Relaxed structures from a DFT study of these cases:
- Hf on Zn's site near the interface of amorphous Al2O3 on amorphous InGaZn4O7
- Hf on Zn's site with added H near the interface of amorphous Al2O3 on amorphous InGaZn4O7

They can include metastable forms and reference structures, such as a clean host or a free molecule. Learned potentials proposed many of the starting structures, and made any amorphous part.

A periodic cell (Al52Ga11HHfIn11O155Zn43, charge +2, net moment 1 μB), relaxed in HSE06:
274
Lattice="11 0 0 0 11 0 0 0 25.5228" pbc="T T T"
O 2.195 0.318 0.002
Al 3.634 1.35 0.018
Zn 3.586 4.38 0.026
O 5.529 3.882 0.148
Zn 0.569 1.337 0.167
O 8.575 7.77 0.188
Al 10.706 4.592 0.317
Zn 2.302 6.942 0.294
Zn 10.543 7.908 0.378
Zn 5.111 8.658 0.369
Ga 6.664 0.512 0.486
In 7.586 5.849 0.63
O 7.021 9.743 0.582
O 3.218 8.831 0.757
Zn 8.632 2.335 1.373
O 3.017 5.612 1.418
O 6.046 7.219 1.429
O 3.974 1.888 1.673
O 10.439 1.584 1.819
O 7.781 4.027 2.03
O 6.89 1.389 2.09
O 10.874 4.498 2.106
O 0.87 7.621 2.078
In 7.755 8.476 2.123
In 5.738 3.218 2.226
Zn 4.477 6.546 2.35
Zn 1.371 5.728 2.532
O 8.725 6.643 2.607
Zn 2.355 8.909 2.564
Zn 10.662 10.932 2.778
Ga 3.064 0.99 3.004
O 9.524 9.383 3.016
O 1.672 10.716 3.015
Zn 0.348 2.824 3.141
O 4.904 4.902 3.284
Zn 10.474 7.685 3.466
In 8.95 4.835 3.608
O 3.8 7.936 3.594
O 6.966 9.596 3.671
O 4.4 0.036 3.825
Zn 6.326 0.667 3.826
O 2.191 2.461 3.795
O 5.544 2.559 4.336
O 1.951 5.488 4.43
Zn 5.246 9.016 4.386
In 3.463 3.897 4.571
O 10.225 3.457 4.675
Ga 8.644 10.018 4.654
O 10.277 0.187 4.805
Zn 5.793 5.743 4.801
O 0.965 8.445 4.818
Zn 2.627 7.323 5.041
Zn 1.091 10.41 5.012
O 9.958 6.404 5.079
O 7.603 5.016 5.267
O 7.662 0.456 5.368
O 6.397 7.381 5.556
Zn 4.218 0.515 5.694
In 0.388 4.875 5.732
Ga 8.169 6.862 5.889
Zn 9.406 1.55 5.959
O 4.638 4.679 6.047
O 8.903 8.719 5.986
In 6.44 3.235 6.143
O 2.369 0.234 6.209
O 5.009 9.74 6.185
In 10.829 8.015 6.516
O 1.753 3.614 6.703
O 3.239 7.695 6.839
Zn 6.549 10.836 6.856
O 5.33 1.489 6.996
Zn 1.481 1.691 7.014
Zn 5.271 8.068 7.127
O 8.193 2.517 7.156
O 0.525 6.21 7.441
Zn 2.803 9.601 7.406
O 10.679 1.466 7.628
O 0.816 9.336 7.689
O 8.664 6.821 7.759
Zn 4.633 5.119 7.935
O 6.201 4.025 8.162
Zn 2.277 6.838 8.253
O 6.723 9.777 8.443
Ga 1.932 3.861 8.543
O 5.625 6.756 8.515
Zn 4.2 1.225 8.559
Zn 9.686 2.884 8.57
Zn 0.057 10.821 8.621
Zn 7.284 5.566 8.687
Zn 6.963 2.35 8.768
In 8.295 8.607 8.815
O 2.528 2.153 8.911
Zn 10.232 5.741 8.921
O 3.837 10.332 8.91
O 3.093 5.145 9.116
O 0.348 4.056 9.438
O 8.747 4.53 9.447
O 9.498 10.078 9.683
O 5.653 1.434 9.92
O 2.43 7.713 9.922
O 8.548 2.046 10.065
Zn 5.682 10.302 10.09
O 1.192 0.005 10.242
Zn 5.415 7.306 10.32
O 7.601 7.278 10.362
O 10.494 7.017 10.462
In 2.86 9.652 10.654
Ga 8.565 0.356 10.77
In 2.154 1.724 10.995
Ga 8.373 3.631 11.144
Zn 3.479 5.089 11.216
Ga 1.2 7.255 11.151
O 4.77 8.868 11.234
Ga 5.38 2.447 11.415
O 6.57 3.885 11.401
Zn 0.369 4.402 11.407
Zn 10.871 10.083 11.376
O 7.125 10.508 11.4
O 3.692 3.183 11.505
O 3.481 0.324 11.829
Hf 8.925 6.984 11.773
O 9.533 4.96 11.932
O 4.947 6.178 11.904
H 7.005 8.187 12.049
O 1.184 8.849 12.044
O 0.683 2.655 12.14
O 1.716 5.725 12.078
O 9.749 0.394 12.165
O 9.408 8.65 12.714
Zn 6.335 5.247 12.838
O 8.46 2.629 12.89
Zn 4.709 7.875 12.982
Zn 7.689 9.683 13.03
Ga 10.184 1.94 13.131
O 5.612 1.635 13.161
Al 4.102 0.511 13.441
O 8 6.283 13.591
Zn 0.1 8.618 13.722
O 2.974 7.519 13.868
Zn 9.618 5.195 13.951
Al 1.986 6.036 14.044
Ga 7.112 2.405 14.133
Zn 1.563 2.66 14.182
Zn 4.304 3.207 14.158
O 2.735 4.401 14.236
O 0.158 6.669 14.161
O 6.301 8.314 14.166
O 3.175 1.625 14.321
O 0.226 1.171 14.368
O 10.528 3.654 14.425
O 6.203 4.067 14.374
O 4.23 9.962 14.356
O 7.204 10.64 14.632
O 1.272 9.622 14.887
Al 7.545 7.348 15.041
Al 2.875 8.884 14.977
Al 5.784 9.767 15.309
Al 0.376 10.995 15.585
O 7.816 1.883 15.766
O 9.088 7.796 15.826
O 1.722 5.961 15.919
O 9.717 10.395 15.946
Al 8.142 0.178 15.998
O 4.322 5.684 16.018
Al 0.11 6.722 16.014
Al 10.774 3.752 16.147
Al 5.878 4.756 16.107
O 4.61 3.231 16.189
Al 2.922 4.457 16.156
O 6.806 6.351 16.241
O 1.499 3.234 16.271
O 10.051 5.394 16.523
O 5.338 0.131 16.585
O 3.201 8.359 16.609
O 6.467 8.893 16.712
O 7.386 4.134 17.006
Al 9.738 8.954 16.984
O 0.872 0.558 17.085
Al 4.848 1.764 17.143
O 0.332 8.167 17.065
O 9.846 2.865 17.27
Al 3.562 6.484 17.457
Al 1.628 1.991 17.563
Al 7.963 2.51 17.554
Al 8.549 5.33 17.563
O 7.759 0.044 17.738
Al 6.447 7.451 17.827
Al 1.921 8.618 17.848
O 3.047 4.739 17.928
O 3.292 1.511 17.951
Al 6.121 10.247 18.014
O 6.175 2.318 18.225
O 5.066 6.521 18.452
O 7.814 6.594 18.564
O 2.443 7.178 18.64
O 9.48 9.429 18.67
O 2.226 10.023 18.821
O 1.102 2.949 18.937
O 8.79 1.907 19.124
Al 10.205 3.068 19.126
O 9.197 4.58 19.106
O 5.977 8.804 19.072
O 5.109 0.122 19.337
Al 8.965 0.147 19.264
Al 3.348 0.311 19.252
Al 2.519 4.19 19.496
Al 5.76 3.097 19.734
O 3.961 3.122 20.098
O 6.481 4.688 20.066
O 1.15 5.293 20.079
Al 5.215 5.919 20.111
O 0.74 8.408 20.124
Al 10.012 8.506 20.067
Al 8.206 5.624 20.165
O 10.683 0.25 20.255
Al 2.038 6.953 20.344
Al 1.191 10.139 20.413
O 9.339 7.003 20.474
O 3.585 5.582 20.643
Al 5.05 8.64 20.578
O 7.761 10.794 20.556
O 2.457 0.411 20.777
Al 6.119 0.348 20.889
O 10.546 3.024 20.955
O 3.32 8.337 20.973
O 5.909 2.072 21.157
O 5.87 7.161 21.198
Al 0.587 4.355 21.426
O 9.537 9.19 21.649
Al 10.759 1.419 21.671
O 5.307 9.98 21.666
Al 4.257 2.641 21.845
O 2.207 3.758 22.044
O 8.39 5.551 22.03
O 1.847 6.641 22.139
Al 9.037 7.299 22.197
Al 8.416 10.482 22.227
O 0.961 10.073 22.344
O 9.246 1.122 22.515
Al 3.299 5.341 22.511
Al 2.362 0.318 22.567
Al 2.986 8.076 22.741
O 3.967 1.15 22.764
O 4.727 4.09 22.812
O 1.081 1.611 22.932
O 6.845 0.329 22.977
O 10.806 4.815 22.963
O 7.646 7.935 23.019
Al 5.986 7.227 23.089
O 4.222 6.839 23.165
Al 8.977 4.582 23.335
O 10.444 7.498 23.28
O 7.574 3.386 23.393
Al 10.627 9.317 23.357
Al 5.076 10.568 23.382
Al 7.91 1.665 23.528
O 3.266 9.854 23.482
Al 0.826 6.359 23.64
Al 1.655 3.266 23.763
O 8.974 9.95 23.893
Al 6.059 4.221 23.988
O 2.297 5.099 24.087
O 5.774 8.877 24.093
O 6.541 5.885 24.216
O 1.939 7.883 24.203
Al 7.713 8.896 24.555
O 3.022 2.734 24.748
Al 2.131 9.578 24.994
O 5.064 0.414 25.077
O 0.403 3.165 25.089
O 9.092 4.754 25.116
O 0.31 9.559 25.068
O 8.031 1.481 25.253
O 0.371 6.156 25.414

A periodic cell (Al52Ga11HHfIn11O155Zn43, charge +1), relaxed in HSE06:
274
Lattice="11 0 0 0 11 0 0 0 25.5228" pbc="T T T"
Al 3.585 1.305 0.03
Zn 3.542 4.342 0.063
Zn 0.529 1.306 0.187
O 5.488 3.86 0.155
O 8.547 7.728 0.177
Al 10.64 4.563 0.309
Zn 2.272 6.888 0.271
Zn 5.035 8.616 0.331
Ga 6.616 0.434 0.458
Zn 10.495 7.888 0.48
In 7.479 5.78 0.63
O 6.973 9.674 0.567
O 3.141 8.785 0.747
Zn 8.621 2.18 1.38
O 2.931 5.57 1.433
O 5.894 7.193 1.364
O 3.921 1.812 1.694
O 10.432 1.484 1.842
O 7.74 3.809 1.994
O 6.832 1.281 2.07
O 10.803 4.427 2.1
In 7.688 8.376 2.117
In 5.692 3.103 2.242
O 0.775 7.599 2.158
Zn 4.409 6.486 2.363
Zn 1.271 5.71 2.544
O 8.323 6.425 2.49
Zn 2.326 8.847 2.569
Zn 10.707 10.835 2.843
O 9.489 9.307 2.952
Ga 3.041 0.9 3.06
O 1.674 10.625 3.068
Zn 0.331 2.746 3.158
O 4.836 4.786 3.244
In 8.938 4.685 3.483
O 3.734 7.868 3.625
Zn 10.53 7.771 3.712
O 6.923 9.512 3.669
Zn 6.37 0.517 3.772
O 2.169 2.403 3.818
O 4.431 10.915 3.772
O 5.41 2.405 4.421
O 1.901 5.447 4.414
Zn 5.144 9.026 4.371
In 3.395 3.89 4.6
Ga 8.63 9.919 4.619
O 10.229 3.297 4.718
Zn 5.785 5.645 4.701
O 9.9 6.16 4.748
O 10.292 0.062 4.834
O 0.873 8.359 5.049
O 7.525 4.773 5.084
Zn 2.529 7.275 5.086
O 7.695 0.41 5.327
Zn 1.101 10.314 5.271
O 6.452 7.221 5.492
Zn 4.425 0.755 5.566
In 0.292 4.927 5.727
Ga 8.238 6.629 5.748
O 8.958 8.442 5.68
Zn 9.444 1.582 5.851
O 2.584 0.411 6.028
In 6.462 3.232 6.149
O 4.63 4.648 6.055
O 5.071 9.721 6.242
Zn 1.502 1.79 6.637
O 1.734 3.701 6.685
O 3.334 7.679 6.798
In 10.722 8.233 6.908
Zn 6.606 10.834 6.876
Zn 5.328 7.884 6.965
O 5.431 1.515 7.08
O 8.269 2.5 7.218
Zn 3.135 9.703 7.25
O 8.743 6.058 7.431
O 0.581 6.309 7.392
O 1.109 9.693 7.44
O 10.829 1.494 7.492
Zn 4.616 5.096 7.959
O 6.197 3.989 8.187
Zn 2.327 6.893 8.213
Zn 9.799 2.777 8.483
Ga 1.828 3.891 8.531
O 5.645 6.765 8.517
Zn 4.181 1.359 8.564
Zn 7.253 5.57 8.552
O 7.091 10.231 8.598
Zn 0.343 10.98 8.635
Zn 6.967 2.287 8.742
In 8.67 8.909 8.728
Zn 10.14 5.855 8.815
O 3.924 10.449 8.896
O 2.565 2.298 9.052
O 3.029 5.163 9.118
O 0.137 4.104 9.323
O 9.751 10.47 9.779
O 2.446 7.824 9.859
O 5.696 1.471 9.99
Zn 5.699 10.405 9.97
O 8.637 2.322 10.104
O 8.349 5.37 10.122
O 1.322 0.097 10.339
Zn 5.667 7.454 10.298
O 10.604 6.99 10.445
O 7.657 8.008 10.499
In 2.949 9.721 10.63
Ga 8.696 0.594 10.767
In 2.256 1.806 11.105
Ga 1.28 7.309 11.129
H 7.485 9.543 11.078
Zn 3.57 5.166 11.162
O 4.87 8.988 11.184
Ga 8.35 3.82 11.268
Zn 0.435 4.454 11.365
Zn 10.945 10.182 11.42
O 7.339 10.47 11.428
Ga 5.401 2.444 11.494
O 6.54 3.871 11.544
Hf 8.922 6.916 11.567
O 3.76 3.274 11.678
O 3.609 0.39 11.841
O 5.029 6.285 11.826
O 1.262 8.9 12.039
O 9.706 4.93 12.057
O 1.802 5.769 12.055
O 0.697 2.704 12.153
O 9.696 0.422 12.339
O 9.508 8.585 12.652
O 8.452 2.653 12.926
Zn 6.325 5.327 12.857
Zn 4.771 7.961 12.924
O 5.68 1.604 13.223
Ga 10.201 2.081 13.225
Zn 8.329 10.031 13.178
Al 4.166 0.527 13.479
O 8.022 6.322 13.495
Zn 0.171 8.56 13.684
O 3.036 7.544 13.87
Zn 9.707 5.318 13.975
Zn 4.308 3.257 14.085
Al 2.071 6.064 14.068
Ga 7.118 2.469 14.174
Zn 1.596 2.672 14.228
O 0.271 6.653 14.249
O 6.258 8.266 14.181
O 3.208 1.65 14.315
O 2.728 4.415 14.278
O 0.267 1.201 14.382
O 6.193 4.111 14.386
O 4.255 9.976 14.361
O 10.485 3.671 14.475
O 7.284 10.591 14.649
O 1.286 9.623 14.877
Al 7.552 7.348 14.968
Al 2.905 8.907 14.979
Al 5.834 9.709 15.256
Al 0.394 10.996 15.578
O 7.801 1.888 15.795
O 9.06 7.844 15.782
Al 8.132 0.191 16.045
O 4.361 5.684 16.03
O 1.855 6.009 16.015
O 9.725 10.429 15.952
Al 5.9 4.772 16.107
Al 0.229 6.702 16.086
O 4.595 3.228 16.173
Al 10.765 3.755 16.183
Al 2.99 4.414 16.185
O 6.893 6.339 16.233
O 1.498 3.25 16.291
O 5.369 0.146 16.552
O 10.091 5.421 16.559
O 3.199 8.391 16.62
O 6.433 8.894 16.726
O 7.385 4.132 17.003
Al 9.729 8.956 16.957
O 0.894 0.549 17.08
Al 4.845 1.757 17.125
O 0.333 8.185 17.07
O 9.841 2.847 17.283
Al 3.508 6.483 17.422
Al 8.511 5.379 17.529
Al 1.623 1.99 17.571
Al 7.95 2.526 17.58
O 7.743 0.026 17.764
Al 6.42 7.463 17.827
O 3.288 1.507 17.944
Al 1.923 8.636 17.857
O 3.075 4.712 17.954
Al 6.089 10.243 18.001
O 6.157 2.325 18.223
O 5.027 6.538 18.435
O 7.774 6.601 18.581
O 2.405 7.17 18.633
O 9.469 9.412 18.656
O 2.213 10.028 18.842
O 1.085 2.935 18.946
O 8.771 1.897 19.134
Al 10.183 3.067 19.132
O 9.156 4.572 19.076
O 5.946 8.809 19.079
O 5.088 0.13 19.329
Al 8.942 0.132 19.269
Al 3.328 0.326 19.269
Al 2.504 4.179 19.514
Al 5.719 3.079 19.737
O 6.435 4.674 20.049
O 3.921 3.078 20.112
O 1.113 5.277 20.069
Al 5.173 5.909 20.084
O 0.713 8.399 20.127
Al 9.984 8.482 20.056
Al 8.173 5.604 20.151
O 10.655 0.24 20.258
Al 1.999 6.937 20.338
Al 1.16 10.13 20.424
O 9.332 6.968 20.464
O 3.551 5.55 20.635
Al 5.008 8.621 20.57
O 7.736 10.776 20.554
O 2.424 0.403 20.793
Al 6.096 0.328 20.891
O 10.513 3.019 20.956
O 3.28 8.305 20.971
O 5.883 2.054 21.16
O 5.825 7.141 21.187
Al 0.55 4.355 21.433
O 9.493 9.161 21.632
O 5.252 9.968 21.646
Al 10.724 1.41 21.674
Al 4.231 2.603 21.852
O 2.159 3.748 22.05
O 8.347 5.524 22.009
O 1.804 6.603 22.134
Al 9.002 7.275 22.182
Al 8.385 10.455 22.222
O 0.912 10.058 22.355
O 9.209 1.101 22.51
Al 3.255 5.31 22.514
Al 2.318 0.298 22.584
Al 2.945 8.043 22.737
O 3.929 1.123 22.773
O 4.678 4.054 22.814
O 1.043 1.598 22.932
O 6.803 0.301 22.955
O 10.756 4.801 22.966
O 7.609 7.898 23.011
Al 5.944 7.198 23.077
O 4.179 6.806 23.158
Al 8.918 4.567 23.333
O 10.405 7.471 23.261
O 7.524 3.354 23.389
Al 10.587 9.28 23.374
Al 5.029 10.53 23.371
Al 7.866 1.635 23.519
O 3.22 9.818 23.473
Al 0.773 6.337 23.648
Al 1.616 3.243 23.775
O 8.933 9.918 23.882
Al 6.007 4.183 23.989
O 2.256 5.074 24.098
O 5.724 8.85 24.061
O 6.496 5.846 24.19
O 1.891 7.847 24.189
Al 7.69 8.845 24.558
O 2.979 2.703 24.769
Al 2.072 9.538 24.989
O 5.01 0.37 25.065
O 0.354 3.134 25.091
O 9.035 4.734 25.102
O 0.261 9.508 25.08
O 7.984 1.409 25.235
O 0.324 6.133 25.432
O 2.143 0.282 25.492

A periodic cell (Al52Ga11HHfIn11O155Zn43, charge +1), relaxed in HSE06:
274
Lattice="11 0 0 0 11 0 0 0 25.5228" pbc="T T T"
Al 3.588 1.306 0.023
Zn 3.548 4.325 0.067
Zn 0.53 1.3 0.185
O 5.492 3.851 0.152
Zn 2.308 6.863 0.23
O 8.552 7.733 0.18
Al 10.644 4.563 0.309
Zn 5.04 8.621 0.337
Ga 6.62 0.439 0.456
Zn 10.504 7.886 0.479
In 7.49 5.787 0.631
O 6.976 9.679 0.572
O 3.143 8.775 0.741
Zn 8.624 2.191 1.376
O 2.945 5.568 1.429
O 5.906 7.197 1.366
O 3.925 1.831 1.681
O 10.431 1.488 1.839
O 7.746 3.82 1.999
O 6.838 1.288 2.067
O 10.807 4.436 2.1
In 7.692 8.381 2.122
In 5.7 3.112 2.241
O 0.765 7.604 2.158
Zn 4.419 6.489 2.361
Zn 1.28 5.721 2.527
O 8.345 6.434 2.493
Zn 2.316 8.847 2.558
Zn 10.697 10.842 2.846
Ga 3.039 0.914 3.04
O 9.486 9.309 2.97
Zn 0.334 2.755 3.147
O 1.673 10.635 3.059
O 4.866 4.805 3.253
In 8.939 4.697 3.495
O 3.733 7.874 3.61
Zn 10.534 7.77 3.71
O 6.921 9.504 3.682
O 4.435 10.933 3.739
Zn 6.381 0.515 3.764
O 2.175 2.421 3.795
Zn 5.116 9.055 4.347
O 5.411 2.414 4.417
O 1.917 5.458 4.399
In 3.411 3.897 4.584
Ga 8.631 9.917 4.634
O 10.233 3.308 4.71
Zn 5.8 5.669 4.729
O 10.295 0.068 4.838
O 9.905 6.174 4.78
O 0.902 8.382 5.022
O 7.542 4.782 5.107
Zn 2.553 7.281 5.088
Zn 1.126 10.345 5.235
O 7.695 0.416 5.324
Zn 4.428 0.783 5.541
O 6.484 7.22 5.553
In 0.317 4.926 5.707
O 8.97 8.459 5.725
Ga 8.259 6.628 5.798
Zn 9.451 1.59 5.853
O 2.593 0.44 6.005
O 4.634 4.649 6.049
In 6.468 3.234 6.151
O 5.034 9.752 6.201
Zn 1.52 1.801 6.659
O 1.747 3.716 6.68
O 3.359 7.688 6.798
In 10.786 8.261 6.874
Zn 6.587 10.848 6.862
Zn 5.368 7.959 6.998
O 5.43 1.523 7.076
O 8.258 2.49 7.224
Zn 3.153 9.723 7.242
O 0.627 6.335 7.357
O 1.133 9.731 7.427
O 10.83 1.525 7.48
O 8.755 6.054 7.498
Zn 4.614 5.107 7.943
O 6.208 4.022 8.177
Zn 2.373 6.896 8.215
Zn 9.789 2.787 8.487
Ga 1.831 3.891 8.527
O 5.621 6.777 8.525
O 6.973 9.994 8.492
Zn 0.337 0.006 8.619
Zn 4.181 1.33 8.566
Zn 7.241 5.601 8.594
In 8.714 8.952 8.665
Zn 6.955 2.341 8.766
Zn 10.231 5.92 8.769
O 3.947 10.425 8.907
O 2.54 2.275 9.022
O 3.034 5.154 9.12
O 0.129 4.136 9.303
O 9.71 10.551 9.722
O 2.434 7.813 9.869
O 5.68 1.473 9.959
Zn 5.771 10.384 10.032
O 8.627 2.381 10.105
O 1.315 0.078 10.323
O 8.133 5.474 10.288
Zn 5.515 7.418 10.293
O 10.581 6.954 10.451
O 7.607 8.067 10.56
In 2.947 9.719 10.626
Ga 8.633 0.626 10.778
H 7.495 8.996 10.935
In 2.234 1.788 11.089
Ga 1.262 7.304 11.137
Zn 3.544 5.121 11.182
O 4.834 8.956 11.22
Ga 8.293 3.825 11.307
Zn 0.426 4.434 11.351
Zn 10.902 10.198 11.385
O 7.29 10.546 11.36
Ga 5.361 2.373 11.505
O 6.486 3.806 11.588
Hf 8.927 6.87 11.624
O 3.726 3.233 11.66
O 3.603 0.388 11.846
O 4.989 6.255 11.842
O 9.702 4.909 12.049
O 1.199 8.9 12.025
O 0.681 2.689 12.137
O 1.778 5.755 12.051
O 9.687 0.429 12.313
O 9.427 8.588 12.647
O 8.445 2.664 12.949
Zn 6.293 5.301 12.858
Zn 4.742 7.933 12.951
Zn 8.163 10.038 13.049
Ga 10.191 2.053 13.211
O 5.644 1.588 13.256
Al 4.136 0.506 13.497
O 8.017 6.284 13.521
Zn 0.101 8.58 13.67
O 2.999 7.527 13.864
Zn 9.69 5.272 13.989
Zn 4.293 3.229 14.112
Al 2.03 6.049 14.06
Ga 7.097 2.457 14.177
Zn 1.578 2.664 14.226
O 0.226 6.656 14.216
O 6.25 8.242 14.185
O 3.18 1.627 14.339
O 2.72 4.405 14.268
O 0.258 1.182 14.373
O 6.177 4.101 14.4
O 4.231 9.95 14.369
O 10.506 3.65 14.472
O 7.26 10.571 14.641
O 1.255 9.599 14.874
Al 7.551 7.336 14.978
Al 2.872 8.883 14.978
Al 5.818 9.691 15.258
Al 0.379 10.984 15.574
O 7.788 1.871 15.792
O 9.072 7.816 15.793
Al 8.12 0.171 16.028
O 4.342 5.684 16.031
O 1.797 5.987 15.985
O 9.713 10.415 15.958
Al 5.881 4.763 16.115
Al 0.174 6.709 16.058
O 4.58 3.225 16.185
Al 10.763 3.747 16.185
Al 2.961 4.422 16.18
O 6.887 6.328 16.244
O 1.492 3.239 16.295
O 10.061 5.404 16.541
O 5.35 0.131 16.556
O 3.18 8.368 16.618
O 6.434 8.882 16.725
O 7.367 4.117 17.011
Al 9.723 8.95 16.964
O 0.886 0.537 17.075
Al 4.832 1.747 17.126
O 0.32 8.171 17.077
O 9.834 2.837 17.28
Al 3.513 6.481 17.434
Al 8.494 5.366 17.526
Al 1.614 1.977 17.569
Al 7.94 2.506 17.574
O 7.735 0.021 17.757
Al 6.419 7.455 17.832
O 3.279 1.498 17.949
O 3.056 4.719 17.949
Al 1.907 8.622 17.857
Al 6.084 10.236 18
O 6.147 2.308 18.224
O 5.029 6.527 18.441
O 7.772 6.593 18.585
O 2.406 7.166 18.639
O 9.459 9.406 18.661
O 2.204 10.017 18.839
O 1.079 2.927 18.944
O 8.763 1.89 19.133
Al 10.175 3.059 19.128
O 9.155 4.567 19.074
O 5.942 8.801 19.079
O 5.081 0.117 19.332
Al 8.934 0.125 19.265
Al 3.321 0.311 19.266
Al 2.495 4.173 19.506
Al 5.715 3.074 19.734
O 3.917 3.082 20.11
O 6.435 4.667 20.053
O 1.112 5.271 20.071
Al 5.174 5.903 20.092
O 0.709 8.393 20.128
Al 9.98 8.477 20.058
Al 8.175 5.598 20.151
O 10.65 0.234 20.256
Al 1.998 6.93 20.34
Al 1.155 10.123 20.422
O 9.331 6.963 20.467
O 3.549 5.55 20.639
Al 5.006 8.617 20.572
O 7.729 10.771 20.553
O 2.42 0.396 20.79
Al 6.089 0.324 20.889
O 10.509 3.014 20.955
O 3.278 8.304 20.971
O 5.877 2.049 21.158
O 5.823 7.138 21.193
Al 0.548 4.348 21.432
O 9.489 9.157 21.633
O 5.253 9.963 21.65
Al 10.721 1.405 21.67
Al 4.227 2.604 21.851
O 8.345 5.521 22.011
O 2.158 3.745 22.054
O 1.802 6.601 22.135
Al 8.998 7.272 22.183
Al 8.381 10.453 22.221
O 0.91 10.054 22.353
O 9.206 1.097 22.507
Al 3.254 5.31 22.515
Al 2.317 0.294 22.581
Al 2.942 8.045 22.734
O 3.926 1.121 22.771
O 4.679 4.055 22.814
O 1.04 1.594 22.931
O 6.802 0.3 22.957
O 10.757 4.796 22.967
O 7.608 7.896 23.015
Al 5.943 7.199 23.082
O 4.176 6.808 23.164
Al 8.919 4.563 23.333
O 10.4 7.469 23.263
O 7.525 3.353 23.389
Al 10.585 9.279 23.375
Al 5.029 10.528 23.372
Al 7.866 1.634 23.517
O 3.219 9.818 23.474
Al 0.768 6.336 23.644
Al 1.613 3.24 23.774
O 8.931 9.918 23.882
Al 6.009 4.183 23.988
O 2.259 5.076 24.102
O 5.726 8.851 24.066
O 6.495 5.846 24.195
O 1.884 7.851 24.184
Al 7.691 8.846 24.561
O 2.978 2.699 24.759
Al 2.073 9.536 24.99
O 5.013 0.369 25.065
O 0.356 3.132 25.094
O 9.038 4.733 25.102
O 0.26 9.513 25.08
O 7.988 1.413 25.233
O 0.331 6.132 25.431
O 2.148 0.28 25.501
